Relaxed crystal structures

Nb3Mn8Al (P3m1), relaxed in r2SCAN:
{"group": "P3m1", "cell": {"a": 4.939, "c": 7.972}, "sites": [["Nb", "1a", 0, 0, 0], ["Nb", "1a", 0, 0, 0.3682], ["Nb", "1b", "1/3", "2/3", 0.5086], ["Mn", "1c", "2/3", "1/3", 0.424], ["Mn", "1c", "2/3", "1/3", 0.9294], ["Mn", "3d", 0.4942, 0.5058, 0.1781], ["Mn", "3d", 0.8374, 0.1626, 0.6817], ["Al", "1b", "1/3", "2/3", 0.8687]]}

Fe3Be8Al (I-42d), relaxed in r2SCAN:
{"group": "I-42d", "cell": {"a": 5.964, "c": 11.93}, "sites": [["Al", "4a", 0, 0, 0], ["Fe", "4b", 0, 0, 0.5], ["Fe", "8d", 0.254, 0.25, 0.125], ["Be", "16e", 0.6216, 0.6294, 0.3103], ["Be", "16e", 0.619, 0.3727, 0.1864]]}

Y3Fe8Al (R3m), relaxed in r2SCAN:
{"group": "R3m", "cell": {"a": 5.186, "c": 24.755}, "sites": [["Y", "3a", 0, 0, 0], ["Y", "3a", 0, 0, 0.1419], ["Y", "3a", 0, 0, 0.8584], ["Fe", "3a", 0, 0, 0.5011], ["Fe", "3a", 0, 0, 0.3323], ["Al", "3a", 0, 0, 0.6677], ["Fe", "9b", 0.4943, 0.5057, 0.0823], ["Fe", "9b", 0.4984, 0.5016, 0.9179]]}

Fe8Rh3Al (Imm2), relaxed in r2SCAN:
{"group": "Imm2", "cell": {"a": 4.142, "b": 12.452, "c": 5.867}, "sites": [["Al", "2a", 0, 0, 0], ["Fe", "4d", 0, 0.3328, 0.0033], ["Fe", "2a", 0, 0, 0.4998], ["Fe", "4d", 0, 0.3349, 0.5033], ["Rh", "2b", 0, 0.5, 0.75], ["Rh", "4d", 0, 0.1668, 0.7527], ["Fe", "2b", 0, 0.5, 0.2416], ["Fe", "4d", 0, 0.1695, 0.2566]]}

Fe8Ga3Al (Imm2), relaxed in r2SCAN:
{"group": "Imm2", "cell": {"a": 3.075, "b": 12.083, "c": 8.064}, "sites": [["Ga", "2a", 0, 0, 0], ["Fe", "4d", 0, 0.3318, -0.0243], ["Fe", "2a", 0, 0, 0.5147], ["Fe", "4d", 0, 0.3331, 0.488], ["Al", "2b", 0, 0.5, 0.7699], ["Ga", "4d", 0, 0.1714, 0.7273], ["Fe", "2b", 0, 0.5, 0.2502], ["Fe", "4d", 0, 0.1639, 0.2313]]}

Fe8Ga3Al (Immm), relaxed in r2SCAN:
{"group": "Immm", "cell": {"a": 4.286, "b": 12.87, "c": 5.4}, "sites": [["Al", "2a", 0, 0, 0], ["Ga", "4g", 0, 0.3277, 0], ["Ga", "2c", 0.5, 0.5, 0], ["Fe", "4h", 0, 0.3359, 0.5], ["Fe", "4j", 0.5, 0, 0.258], ["Fe", "8l", 0, 0.166, 0.2564]]}

Fe8AlGe3 (Pmm2), relaxed in r2SCAN:
{"group": "Pmm2", "cell": {"a": 4.129, "b": 4.961, "c": 7.403}, "sites": [["Fe", "2g", 0, 0.2496, 0], ["Fe", "2h", 0.5, 0.2483, 0.4977], ["Al", "1a", 0, 0, 0.3593], ["Ge", "1c", 0.5, 0, 0.8571], ["Fe", "1a", 0, 0, 0.7002], ["Fe", "1c", 0.5, 0, 0.1957], ["Fe", "1b", 0, 0.5, 0.2966], ["Fe", "1d", 0.5, 0.5, 0.7987], ["Ge", "1b", 0, 0.5, 0.6315], ["Ge", "1d", 0.5, 0.5, 0.1423]]}

Fe8Rh3Al (Pm), relaxed in r2SCAN:
{"group": "Pm", "cell": {"a": 6.563, "b": 2.931, "c": 8.266, "beta": 108.3}, "sites": [["Al", "1a", 0, 0, 0], ["Fe", "1a", 0.6586, 0, 0.1701], ["Fe", "1a", 0.3371, 0, 0.3317], ["Fe", "1a", -0.0039, 0, 0.4988], ["Fe", "1a", 0.6491, 0, 0.6559], ["Fe", "1a", 0.3291, 0, 0.8353], ["Rh", "1b", -0.0078, 0.5, 0.7472], ["Rh", "1b", 0.6609, 0.5, 0.9145], ["Fe", "1b", 0.3409, 0.5, 0.0872], ["Rh", "1b", -0.0017, 0.5, 0.2499], ["Fe", "1b", 0.6589, 0.5, 0.4147], ["Fe", "1b", 0.3263, 0.5, 0.5803]]}

Fe8Rh3Al (Imm2), relaxed in r2SCAN:
{"group": "Imm2", "cell": {"a": 2.915, "b": 8.254, "c": 12.578}, "sites": [["Al", "2a", 0, 0, 0], ["Rh", "4d", 0, 0.2488, 0.5027], ["Rh", "2b", 0, 0.5, 0.6697], ["Fe", "2b", 0, 0.5, 0.0036], ["Fe", "4d", 0, 0.2559, 0.1726], ["Fe", "2a", 0, 0, 0.6703], ["Fe", "2b", 0, 0.5, 0.3284], ["Fe", "4d", 0, 0.2472, 0.8342], ["Fe", "2a", 0, 0, 0.336]]}

Fe8Ir3Al (Imm2), relaxed in r2SCAN:
{"group": "Imm2", "cell": {"a": 2.915, "b": 8.309, "c": 12.61}, "sites": [["Al", "2a", 0, 0, 0], ["Ir", "4d", 0, 0.2484, 0.5018], ["Ir", "2b", 0, 0.5, 0.6712], ["Fe", "2b", 0, 0.5, 0.0032], ["Fe", "4d", 0, 0.2563, 0.1724], ["Fe", "2a", 0, 0, 0.669], ["Fe", "2b", 0, 0.5, 0.3272], ["Fe", "4d", 0, 0.2469, 0.8335], ["Fe", "2a", 0, 0, 0.3373]]}

Fe8Rh3Al (Pmmm), relaxed in r2SCAN:
{"group": "Pmmm", "cell": {"a": 2.933, "b": 4.146, "c": 12.389}, "sites": [["Al", "1a", 0, 0, 0], ["Rh", "1f", 0.5, 0.5, 0], ["Rh", "2s", 0.5, 0, 0.1705], ["Fe", "2r", 0, 0.5, 0.1755], ["Fe", "2q", 0, 0, 0.34], ["Fe", "2t", 0.5, 0.5, 0.3395], ["Fe", "1d", 0.5, 0, 0.5], ["Fe", "1g", 0, 0.5, 0.5]]}

Fe8Rh3Al (P4mm), relaxed in r2SCAN:
{"group": "P4mm", "cell": {"a": 2.93, "c": 17.55}, "sites": [["Al", "1a", 0, 0, 0], ["Rh", "1b", 0.5, 0.5, 0.0872], ["Fe", "1a", 0, 0, 0.1749], ["Rh", "1b", 0.5, 0.5, 0.261], ["Fe", "1a", 0, 0, 0.3494], ["Fe", "1b", 0.5, 0.5, 0.429], ["Fe", "1a", 0, 0, 0.508], ["Fe", "1b", 0.5, 0.5, 0.5878], ["Fe", "1a", 0, 0, 0.6672], ["Fe", "1b", 0.5, 0.5, 0.7462], ["Fe", "1a", 0, 0, 0.8267], ["Rh", "1b", 0.5, 0.5, 0.9149]]}
